Relaxed crystal structures

CaPd2Cd (I4/mmm), relaxed in r2SCAN:
{"group": "I4/mmm", "cell": {"a": 4.492, "c": 7.42}, "sites": [["Ca", "2a", 0, 0, 0], ["Cd", "2b", 0, 0, 0.5], ["Pd", "4d", 0, 0.5, 0.25]]}

CaPd2In (Fm-3m), relaxed in PBEsol:
{"group": "Fm-3m", "cell": {"a": 6.665}, "sites": [["In", "4a", 0, 0, 0], ["Ca", "4b", 0.5, 0.5, 0.5], ["Pd", "8c", 0.25, 0.25, 0.25]]}
